Relaxed structures from a DFT study of an O vacancy near the interface of amorphous HfO2 on amorphous InGa3Zn2O8

They can include metastable forms and reference structures, such as a clean host or a free molecule. Learned potentials proposed many of the starting structures, and made any amorphous part.

A periodic cell (Ga30Hf40In10O159Zn20, charge +1, net moment 1 μB), relaxed in HSE06:
259
Lattice="11 0 0 0 11 0 0 0 25.96" pbc="T T T"
O 6.261 8.406 0.007
Ga 0.854 4.854 0.168
O 0.626 1.343 0.4
Ga 1.791 9.369 0.564
O 4.497 5.751 0.732
O 4.289 10.989 0.67
O 10.263 5.853 0.939
O 0.469 8.107 0.854
O 3.425 8.463 0.91
Zn 4.756 1.892 0.99
In 9.746 2.433 1.102
O 7.709 9.963 1.297
Zn 7.285 0.845 1.698
O 1.81 5.513 1.659
O 7.172 5.85 1.702
Zn 7.065 7.966 1.77
In 9.776 9.799 1.831
O 1.035 10.376 1.962
Ga 1.397 1.288 2.146
O 6.209 2.62 2.14
Zn 5.686 4.58 2.063
Ga 4.487 9.772 2.095
O 3.145 2.024 2.193
Ga 0.498 6.775 2.261
O 0.584 3.019 2.408
In 3.452 6.763 2.438
O 8.998 7.781 2.354
O 9.338 0.852 2.478
Ga 8.889 5.619 2.521
O 8.91 3.73 2.551
Zn 2.595 3.843 2.694
O 5.205 8.073 2.856
O 5.769 0.047 2.992
O 1.713 7.845 3.146
O 4.208 4.905 3.364
O 10.585 5.795 3.547
O 3.336 10.161 3.485
Zn 7.538 2.892 3.596
Zn 4.042 1.008 3.703
Ga 1.505 9.65 3.733
Ga 0.136 4.065 3.888
O 10.279 9.628 3.989
O 1.16 0.746 4.098
O 8.182 6.041 4.293
In 10.074 0.779 4.501
In 9.026 7.951 4.494
Ga 6.732 10.633 4.475
O 1.872 4.265 4.575
Ga 5.423 7.862 4.702
O 7.071 8.868 4.698
O 3.464 6.89 4.881
O 8.021 0.925 4.965
O 10.227 2.955 5.042
O 6.609 3.547 5.101
Ga 3.439 5.045 5.147
O 3.686 1.942 5.291
Ga 7.21 5.183 5.538
O 1.595 9.291 5.592
O 5.892 6.427 5.711
O 5.865 0.203 6
In 1.9 1.246 6.021
Ga 2.74 8.011 6.116
Zn 5.062 2.904 6.162
O 4.551 8.675 6.34
O 9.697 7.886 6.468
O 10.787 0.309 6.571
Zn 10.99 9.306 6.676
Ga 7.433 1.078 6.766
Ga 10.43 3.374 6.806
O 4.058 4.529 6.83
Ga 4.722 10.354 7.119
O 1.036 2.627 7.325
O 10.532 5.119 7.326
O 7.948 5.163 7.254
O 3.018 0 7.4
Zn 5.618 7.218 7.396
O 6.305 2.297 7.577
O 9.074 2.308 7.595
Ga 9.139 6.563 7.609
O 2.033 7.402 7.703
O 8.283 10.738 7.813
Ga 9.898 0.623 8.197
Zn 0.96 5.843 8.249
O 7.377 7.584 8.271
O 5.751 10.302 8.633
In 7.664 3.605 8.659
O 0.392 9.79 8.677
Ga 4.183 4.67 8.755
Ga 7.438 9.374 8.826
O 4.537 6.664 8.896
Ga 2.18 10.343 8.903
Zn 1.757 2.655 9.033
Zn 5.432 1.582 9.183
O 3.752 2.88 9.159
O 10.142 6.892 9.246
Ga 2.839 7.385 9.434
O 5.992 4.631 9.53
O 2.374 5.45 9.591
O 3.421 9.171 9.602
O 1.931 0.785 9.973
O 9.874 0.948 10.034
Ga 10.74 8.671 10.033
O 7.14 2.098 10.113
In 6.349 6.622 10.133
O 8.934 9.221 10.143
O 8.796 4.199 10.457
O 6.464 8.777 10.488
O 1.338 7.797 10.602
Ga 4.873 9.871 10.623
O 4.806 0.69 10.733
Ga 9.507 5.876 10.697
O 1.1 3.166 10.768
Ga 8.304 1.028 11.016
Zn 0.468 0.448 11.134
In 3.304 1.983 11.21
Ga 1.84 4.815 11.404
Zn 7.242 3.512 11.588
O 3.52 4.002 11.704
O 10.941 5.33 11.703
Ga 7.919 9.05 11.689
O 5.178 6.604 11.833
O 0.095 9.593 11.842
In 10.321 3.161 12.106
O 7.638 10.782 12.219
O 4.642 9.372 12.369
O 8.403 2.147 12.511
Ga 4.726 5.023 12.533
Ga 1.167 8.029 12.486
O 0.023 1.286 12.826
O 2.122 6.301 12.803
O 2.852 0.934 12.932
O 6.22 4.091 13.012
O 7.723 7.872 13.009
Zn 5.756 7.985 13.144
O 1.265 3.705 13.366
O 10.643 7.421 13.425
Zn 10.453 10.418 13.483
Zn 3.541 10.207 13.606
O 9.707 4.235 13.839
Hf 0.278 5.528 13.894
O 2.17 8.621 14.011
Hf 7.429 0.873 14.141
Hf 1.604 1.917 14.127
O 4.304 5.257 14.367
Zn 8.973 7.481 14.493
Hf 3.215 6.95 14.712
O 8.952 10.709 14.69
O 5.752 2.049 14.765
O 4.997 7.932 14.917
Hf 5.728 4.04 15.089
O 0.576 10.802 15.06
O 6.169 10.629 15.265
O 8.502 2.153 15.359
O 1.686 5.719 15.373
O 3.063 2.448 15.506
O 3.342 10.573 15.505
O 7.321 5.078 15.626
O 10.092 5.967 15.632
O 0.444 2.18 15.778
Hf 9.14 4.12 15.836
O 8.006 8.016 16.044
Hf 9.971 0.852 16.112
Hf 4.611 0.986 16.14
Hf 1.617 9.465 16.161
Hf 6.178 8.871 16.435
O 2.781 7.717 16.586
O 0.043 8.119 16.707
O 5.406 3.959 17.068
O 10.964 4.12 17.055
Hf 0.692 6.204 17.097
Hf 1.845 2.992 17.166
O 5.519 7.181 17.542
O 10.104 10.385 17.492
O 5.96 1.201 17.625
O 8.444 4.258 17.737
Hf 9.153 8.494 17.72
Hf 6.844 5.591 17.845
O 9.55 1.831 17.883
O 3.51 1.869 17.889
O 4.945 9.71 17.913
O 7.488 9.661 17.919
O 2.155 10.131 17.884
O 2.183 4.834 18.009
Hf 3.712 8.065 18.451
O 1.067 1.797 18.574
O 8.26 6.843 18.634
Hf 5.28 2.821 18.832
Hf 10.074 3.642 18.916
O 10.765 5.758 18.915
O 1.679 7.505 18.971
Hf 6.412 10.927 19.226
Hf 10.075 0.413 19.257
Hf 2.676 0.506 19.33
O 6.105 4.728 19.467
O 10.147 8.433 19.527
O 3.853 6.43 19.667
O 6.918 2.079 19.815
Hf 1.788 5.619 19.928
O 4.63 0.932 19.99
O 3.267 9.41 20.082
O 8.364 10.799 20.111
O 0.782 10.778 20.167
O 0.74 3.9 20.331
O 8.873 4.525 20.278
O 4.184 3.438 20.446
Hf 9.467 6.507 20.443
O 9.887 2.073 20.451
Hf 0.972 8.767 20.503
O 6.138 9.749 20.929
O 2.365 1.597 21.142
Hf 4.733 5.321 21.207
Hf 7.585 3.281 21.283
O 0.414 6.795 21.26
O 8.053 7.685 21.308
Hf 0.566 2.286 21.539
O 2.659 5.604 21.75
Hf 8.101 9.628 21.801
Hf 4.37 9.053 21.873
O 10.268 9.469 21.924
Hf 4.206 2.01 22.017
O 6.628 4.918 22.004
O 5.283 7.188 22.012
O 2.281 8.443 22.137
O 6.217 2.162 22.513
O 9.135 5.735 22.486
O 4.234 10.968 22.533
O 8.694 2.817 22.913
O 4.227 3.974 22.908
Hf 7.231 6.692 22.949
O 0.479 3.466 23.134
Hf 1.628 6.777 23.078
O 0.426 0.935 23.239
O 7.165 8.726 23.465
O 8.666 10.751 23.482
Hf 10.655 10.151 23.733
Hf 9.665 4.362 23.844
O 3.165 1.713 24.028
O 0.341 8.214 23.975
O 4.258 8.928 24.015
Hf 7.095 2.224 24.411
O 3.089 6.363 24.41
O 0.299 5.796 24.503
O 5.777 5.978 24.468
Hf 3.926 10.864 24.567
O 6.08 0.325 24.702
Hf 1.267 2.173 24.679
O 8.443 6.666 24.741
Hf 4.13 4.492 24.788
O 8.019 3.971 25.007
O 1.926 10.314 24.977
Hf 7.492 9.947 25.132
O 5.413 3.021 25.411
Hf 10.184 7.365 25.388
Hf 4.617 7.465 25.356
O 10.662 3.499 25.528
O 2.319 3.824 25.472
O 9.596 9.423 25.49
Zn 7.213 5.514 25.794
O 8.21 1.338 25.897

A periodic cell (Ga30Hf40In10O159Zn20), relaxed in HSE06:
259
Lattice="11 0 0 0 11 0 0 0 25.96" pbc="T T T"
O 6.274 8.386 0.012
Ga 0.855 4.848 0.175
O 0.635 1.343 0.397
Ga 1.801 9.358 0.568
O 4.503 5.745 0.728
O 4.291 10.981 0.666
O 0.499 8.076 0.832
O 10.267 5.842 0.94
O 3.439 8.455 0.914
Zn 4.757 1.885 0.994
In 9.747 2.429 1.106
O 7.706 9.96 1.302
Zn 7.286 0.845 1.702
O 1.821 5.504 1.661
O 7.177 5.85 1.706
Zn 7.067 7.962 1.793
In 9.776 9.801 1.839
O 1.029 10.365 1.953
O 6.213 2.611 2.139
Zn 5.7 4.574 2.085
Ga 4.493 9.766 2.1
Ga 1.399 1.284 2.151
O 3.148 2.021 2.192
Ga 0.504 6.765 2.259
O 0.585 3.017 2.409
O 9.014 7.78 2.35
O 9.341 0.851 2.479
O 8.894 3.718 2.543
Ga 8.89 5.604 2.533
In 3.461 6.76 2.459
Zn 2.614 3.84 2.704
O 5.21 8.069 2.877
O 5.769 0.041 2.99
O 1.713 7.841 3.141
O 4.222 4.907 3.371
O 10.59 5.781 3.543
O 3.329 10.163 3.47
Zn 7.545 2.872 3.614
Zn 4.041 1 3.712
Ga 1.501 9.643 3.737
Ga 0.162 4.062 3.901
O 10.296 9.63 3.981
O 1.168 0.743 4.091
O 8.181 6.038 4.294
In 10.084 0.782 4.511
In 9.048 7.942 4.498
Ga 6.74 10.628 4.472
O 1.897 4.27 4.571
Ga 5.439 7.858 4.734
O 7.092 8.864 4.678
O 3.47 6.889 4.887
O 8.022 0.934 4.951
O 10.242 2.957 5.044
O 6.601 3.559 5.089
Ga 3.46 5.048 5.173
O 3.688 1.932 5.297
Ga 7.22 5.182 5.558
O 1.621 9.287 5.592
O 5.901 6.423 5.74
O 5.873 0.193 5.991
In 1.907 1.218 6.036
Ga 2.761 8.006 6.144
Zn 5.067 2.899 6.172
O 9.757 7.869 6.44
O 4.573 8.662 6.357
O 10.805 0.301 6.559
Zn 0.021 9.298 6.689
Ga 7.445 1.068 6.767
Ga 10.452 3.391 6.813
O 4.085 4.523 6.844
Ga 4.735 10.343 7.125
O 1.044 2.607 7.325
O 10.551 5.132 7.309
O 7.954 5.162 7.272
O 3.03 10.986 7.409
Zn 5.673 7.179 7.465
O 6.322 2.295 7.564
O 9.098 2.3 7.578
Ga 9.136 6.595 7.62
O 2.065 7.411 7.73
O 8.312 10.738 7.797
Ga 9.922 0.623 8.199
O 7.447 7.645 8.178
Zn 0.89 5.911 8.355
O 5.779 10.354 8.623
In 7.702 3.576 8.668
O 0.401 9.803 8.674
Ga 4.247 4.674 8.795
Ga 7.454 9.383 8.823
Ga 2.197 10.334 8.926
Zn 1.769 2.694 9.029
O 4.608 6.615 8.955
Zn 5.446 1.542 9.167
O 3.762 2.887 9.16
O 10.178 6.885 9.235
Ga 2.906 7.367 9.449
O 6.033 4.56 9.597
O 2.364 5.477 9.624
O 3.466 9.168 9.584
O 1.939 0.794 9.974
O 9.885 0.95 10.037
Ga 10.748 8.644 10.009
O 7.148 2.028 10.082
O 8.955 9.229 10.147
In 6.604 6.535 10.29
O 8.875 4.064 10.459
O 6.476 8.795 10.467
O 1.373 7.853 10.601
Ga 4.895 9.864 10.634
O 4.803 0.686 10.743
O 1.077 3.197 10.748
Ga 9.288 5.902 10.709
Ga 8.313 1.006 11.023
Zn 0.475 0.47 11.14
In 3.317 2 11.194
Ga 1.792 4.843 11.406
Zn 7.185 3.477 11.526
O 3.49 4.017 11.707
O 10.843 5.402 11.687
Ga 7.923 9.031 11.679
O 5.169 6.631 11.82
O 0.101 9.625 11.851
In 10.258 3.206 12.02
O 7.657 10.762 12.227
O 4.624 9.395 12.382
O 8.338 2.134 12.524
Ga 4.713 5.046 12.498
Ga 1.154 8.068 12.479
O 10.992 1.34 12.82
O 2.086 6.335 12.796
O 2.824 0.972 12.93
O 6.2 4.095 12.982
O 7.687 7.939 13.067
Zn 5.725 8 13.149
O 1.256 3.779 13.32
O 10.634 7.486 13.459
Zn 10.434 10.442 13.473
Zn 3.512 10.242 13.599
O 9.694 4.223 13.829
Hf 0.222 5.567 13.855
O 2.163 8.644 14.019
Hf 7.425 0.883 14.119
Hf 1.576 2.004 14.077
O 4.284 5.265 14.345
Zn 8.957 7.536 14.5
O 5.738 2.054 14.741
Hf 3.186 6.948 14.694
O 8.933 10.713 14.696
O 4.966 7.935 14.931
Hf 5.707 4.046 15.052
O 0.531 10.775 15.074
O 1.648 5.726 15.345
O 6.144 10.637 15.272
O 8.492 2.155 15.358
O 3.048 2.476 15.489
O 3.328 10.589 15.509
O 7.297 5.082 15.609
O 10.062 5.978 15.623
O 0.443 2.175 15.753
Hf 9.119 4.128 15.81
Hf 9.959 0.851 16.104
Hf 4.601 1.003 16.119
O 7.978 8.011 16.063
Hf 1.607 9.464 16.143
Hf 6.154 8.88 16.427
O 2.75 7.698 16.584
O 0.021 8.124 16.713
O 5.396 3.947 17.044
O 10.944 4.115 17.037
Hf 1.829 2.989 17.148
Hf 0.671 6.206 17.07
O 5.496 7.18 17.54
O 10.071 10.389 17.5
O 5.941 1.196 17.623
O 8.427 4.261 17.721
Hf 9.133 8.496 17.723
Hf 6.826 5.595 17.821
O 9.537 1.832 17.883
O 3.493 1.872 17.879
O 4.931 9.701 17.928
O 7.467 9.663 17.927
O 2.149 10.115 17.881
O 2.164 4.833 17.995
Hf 3.691 8.065 18.44
O 1.053 1.786 18.56
O 8.241 6.84 18.633
Hf 5.267 2.823 18.816
Hf 10.053 3.643 18.896
O 10.751 5.756 18.902
O 1.662 7.508 18.975
Hf 6.393 10.923 19.224
Hf 10.059 0.416 19.255
Hf 2.658 0.502 19.316
O 6.075 4.737 19.443
O 10.13 8.428 19.532
O 3.833 6.429 19.662
O 6.902 2.081 19.81
Hf 1.771 5.618 19.912
O 4.611 0.928 19.987
O 3.25 9.405 20.087
O 8.35 10.8 20.118
O 0.768 10.774 20.16
O 0.723 3.898 20.319
O 8.85 4.521 20.259
O 4.174 3.433 20.439
Hf 9.454 6.5 20.429
O 9.866 2.077 20.454
Hf 0.961 8.762 20.502
O 6.129 9.747 20.939
O 2.348 1.599 21.137
Hf 4.721 5.316 21.19
Hf 7.586 3.268 21.282
O 0.402 6.79 21.256
O 8.045 7.68 21.305
Hf 0.55 2.295 21.535
O 2.644 5.592 21.739
Hf 8.094 9.621 21.803
Hf 4.358 9.046 21.869
O 10.259 9.47 21.924
Hf 4.195 2.003 22.006
O 6.618 4.907 21.987
O 5.277 7.18 22.006
O 2.272 8.434 22.141
O 6.21 2.151 22.51
O 9.124 5.716 22.465
O 4.217 10.961 22.528
O 8.683 2.817 22.924
O 4.22 3.968 22.902
Hf 7.227 6.676 22.939
O 0.461 3.468 23.133
Hf 1.622 6.764 23.071
O 0.417 0.931 23.239
O 7.183 8.704 23.477
O 8.661 10.745 23.486
Hf 10.649 10.145 23.733
Hf 9.646 4.375 23.86
O 3.155 1.706 24.024
O 0.324 8.203 23.963
O 4.266 8.923 24.015
Hf 7.091 2.21 24.408
O 3.093 6.361 24.401
O 0.3 5.789 24.504
O 5.78 5.969 24.462
Hf 3.919 10.858 24.566
O 6.076 0.31 24.695
Hf 1.259 2.175 24.674
O 8.466 6.604 24.724
Hf 4.13 4.486 24.784
O 8.007 3.952 25.023
O 1.926 10.295 24.974
Hf 7.49 9.941 25.14
O 5.405 3.007 25.404
Hf 10.185 7.357 25.391
Hf 4.621 7.456 25.36
O 10.657 3.495 25.53
O 2.317 3.823 25.463
O 9.594 9.409 25.495
Zn 7.204 5.504 25.8
O 8.209 1.319 25.892

A periodic cell (Ga30Hf40In10O159Zn20), relaxed in HSE06:
259
Lattice="11 0 0 0 11 0 0 0 25.96" pbc="T T T"
O 6.276 8.393 0.004
Ga 0.852 4.855 0.178
O 0.632 1.358 0.398
Ga 1.803 9.367 0.57
O 4.5 5.754 0.728
O 4.308 10.992 0.668
O 0.504 8.081 0.825
O 10.264 5.851 0.937
O 3.442 8.467 0.917
Zn 4.756 1.901 0.992
In 9.74 2.445 1.104
O 7.7 9.974 1.295
Zn 7.28 0.855 1.706
O 1.82 5.521 1.661
O 7.178 5.865 1.701
Zn 7.069 7.976 1.786
In 9.774 9.821 1.832
O 1.026 10.381 1.945
Ga 1.398 1.305 2.148
O 6.206 2.625 2.142
Zn 5.701 4.59 2.088
Ga 4.502 9.785 2.108
O 3.148 2.042 2.189
Ga 0.498 6.779 2.257
O 9.018 7.801 2.342
O 0.583 3.039 2.407
O 9.335 0.866 2.474
O 8.877 3.725 2.541
Ga 8.883 5.607 2.536
In 3.457 6.783 2.461
Zn 2.619 3.861 2.706
O 5.218 8.089 2.875
O 5.773 0.058 3.018
O 1.701 7.86 3.145
O 4.225 4.933 3.375
O 10.581 5.792 3.538
O 3.324 10.188 3.462
Zn 7.537 2.869 3.624
Zn 4.044 1.025 3.71
Ga 1.494 9.666 3.73
Ga 0.17 4.081 3.906
O 10.303 9.657 3.973
O 1.166 0.769 4.081
O 8.166 6.056 4.289
In 10.081 0.806 4.504
In 9.05 7.96 4.482
Ga 6.738 10.655 4.51
O 1.903 4.303 4.57
Ga 5.453 7.87 4.732
O 7.096 8.887 4.687
O 8.016 0.981 4.948
O 3.473 6.93 4.875
O 10.239 2.977 5.043
O 6.595 3.567 5.099
Ga 3.464 5.089 5.173
O 3.689 1.957 5.297
Ga 7.223 5.19 5.563
O 1.647 9.348 5.595
O 5.878 6.413 5.728
O 5.894 0.225 6.044
In 1.915 1.214 6.027
Ga 2.78 8.053 6.134
Zn 5.056 2.928 6.187
O 9.836 7.852 6.375
O 4.595 8.684 6.363
O 10.802 0.322 6.548
Zn 0.022 9.322 6.666
Ga 7.466 1.15 6.778
Ga 10.447 3.406 6.815
O 4.071 4.566 6.857
Ga 4.771 10.347 7.168
O 1.041 2.608 7.311
O 10.555 5.138 7.317
O 7.964 5.17 7.274
O 3.069 0.018 7.42
Zn 5.732 7.194 7.455
O 9.08 2.328 7.586
O 6.316 2.352 7.595
Ga 9.149 6.629 7.586
O 2.091 7.428 7.711
O 8.309 10.775 7.772
O 7.518 7.703 8.002
Ga 9.916 0.642 8.19
Zn 0.871 5.97 8.349
In 7.689 3.637 8.723
O 0.399 9.834 8.66
O 5.812 10.292 8.684
Ga 4.203 4.71 8.791
Ga 7.497 9.358 8.766
Ga 2.196 10.36 8.909
Zn 1.782 2.694 9.002
O 4.641 6.713 8.986
Zn 5.408 1.608 9.185
O 3.774 2.914 9.156
O 10.215 6.986 9.157
Ga 2.884 7.409 9.438
O 6.019 4.737 9.615
O 2.413 5.491 9.588
O 3.449 9.191 9.571
O 1.904 0.803 9.957
O 9.846 0.962 10.031
Ga 10.739 8.665 9.979
O 7.092 2.068 10.113
O 8.911 9.266 10.115
Ga 6.176 6.568 10.276
O 6.428 8.558 10.412
O 8.841 4.003 10.528
O 1.375 7.841 10.592
Ga 4.924 9.844 10.578
O 4.74 0.668 10.693
O 1.143 3.167 10.748
In 9.075 6.078 10.884
Ga 8.253 0.972 10.998
Zn 0.438 0.439 11.106
In 3.265 1.985 11.203
Ga 1.815 4.845 11.373
Zn 7.231 3.452 11.613
Ga 7.86 8.953 11.622
O 3.495 4.005 11.696
O 10.943 5.324 11.705
O 5.179 6.573 11.834
O 0.066 9.588 11.816
In 10.289 3.174 11.991
O 7.544 10.698 12.148
O 4.668 9.369 12.336
O 8.327 2.038 12.545
Ga 4.713 4.991 12.533
Ga 1.148 8.029 12.466
O 10.991 1.308 12.792
O 2.127 6.312 12.801
O 2.831 0.924 12.928
O 6.193 4.049 13.024
O 7.704 7.934 13.083
Zn 5.748 7.984 13.149
O 1.273 3.692 13.385
O 10.631 7.412 13.413
Zn 10.406 10.422 13.437
Zn 3.533 10.194 13.562
O 9.681 4.192 13.803
Hf 0.257 5.492 13.846
O 2.155 8.625 13.994
Hf 7.397 0.846 14.097
Hf 1.567 1.905 14.105
O 4.284 5.241 14.363
Zn 8.986 7.504 14.508
Hf 3.183 6.933 14.688
O 8.914 10.688 14.661
O 5.721 2.014 14.764
O 4.967 7.91 14.913
O 0.517 10.763 15.036
Hf 5.689 4.006 15.085
O 6.122 10.595 15.264
O 8.466 2.127 15.35
O 1.661 5.709 15.351
O 3.042 2.424 15.504
O 3.307 10.556 15.475
O 7.285 5.048 15.614
O 10.065 5.944 15.6
O 0.428 2.134 15.781
Hf 9.107 4.1 15.795
Hf 9.931 0.828 16.09
Hf 4.585 0.95 16.131
O 7.983 7.986 16.06
Hf 1.596 9.456 16.131
Hf 6.155 8.851 16.42
O 2.748 7.705 16.574
O 0.008 8.102 16.698
O 10.939 4.099 17.026
O 5.382 3.944 17.072
Hf 0.657 6.183 17.059
Hf 1.822 2.969 17.15
O 5.493 7.162 17.539
O 10.063 10.373 17.486
O 5.936 1.184 17.624
O 8.43 4.249 17.715
Hf 9.127 8.481 17.723
Hf 6.826 5.573 17.83
O 9.528 1.818 17.871
O 3.484 1.855 17.891
O 7.457 9.643 17.921
O 4.914 9.696 17.894
O 2.127 10.134 17.859
O 2.154 4.817 17.992
Hf 3.689 8.051 18.431
O 1.039 1.789 18.578
O 8.236 6.826 18.636
Hf 5.258 2.804 18.826
Hf 10.054 3.63 18.89
O 10.747 5.746 18.897
O 1.663 7.502 18.969
Hf 10.063 0.41 19.243
Hf 6.396 10.916 19.22
Hf 2.654 0.492 19.322
O 6.09 4.714 19.46
O 10.129 8.416 19.526
O 3.833 6.413 19.653
O 6.9 2.066 19.81
Hf 1.769 5.611 19.907
O 4.609 0.919 19.989
O 3.25 9.4 20.071
O 8.352 10.789 20.103
O 0.766 10.762 20.157
O 0.717 3.897 20.323
O 8.853 4.511 20.257
O 9.865 2.065 20.446
O 4.168 3.429 20.443
Hf 9.452 6.492 20.429
Hf 0.957 8.753 20.496
O 6.126 9.743 20.932
O 2.344 1.592 21.138
Hf 4.717 5.313 21.195
Hf 7.573 3.273 21.274
O 0.4 6.785 21.252
O 8.043 7.678 21.299
Hf 0.545 2.29 21.531
O 2.642 5.594 21.736
Hf 8.094 9.62 21.796
Hf 4.355 9.047 21.866
O 10.255 9.466 21.919
Hf 4.189 2.004 22.012
O 6.614 4.911 21.994
O 5.271 7.182 22
O 2.272 8.434 22.132
O 6.202 2.156 22.506
O 9.121 5.719 22.461
O 4.214 10.961 22.528
O 8.676 2.822 22.915
O 4.215 3.973 22.905
Hf 7.224 6.681 22.938
O 0.458 3.466 23.129
Hf 1.621 6.766 23.07
O 0.416 0.932 23.239
O 7.178 8.711 23.468
O 8.661 10.747 23.478
Hf 10.645 10.147 23.727
Hf 9.646 4.376 23.852
O 3.155 1.71 24.024
O 0.327 8.208 23.96
O 4.264 8.926 24.013
Hf 7.088 2.219 24.404
O 3.092 6.368 24.399
O 0.298 5.793 24.499
O 5.778 5.977 24.462
Hf 3.923 10.862 24.567
O 6.077 0.318 24.685
Hf 1.258 2.18 24.673
O 8.463 6.619 24.719
Hf 4.128 4.495 24.786
O 8.007 3.962 25.016
O 1.933 10.306 24.978
Hf 7.488 9.948 25.134
O 5.405 3.015 25.401
Hf 10.186 7.363 25.388
Hf 4.62 7.463 25.363
O 10.655 3.503 25.526
O 2.314 3.83 25.462
O 9.594 9.418 25.491
Zn 7.207 5.514 25.797
O 8.204 1.331 25.889
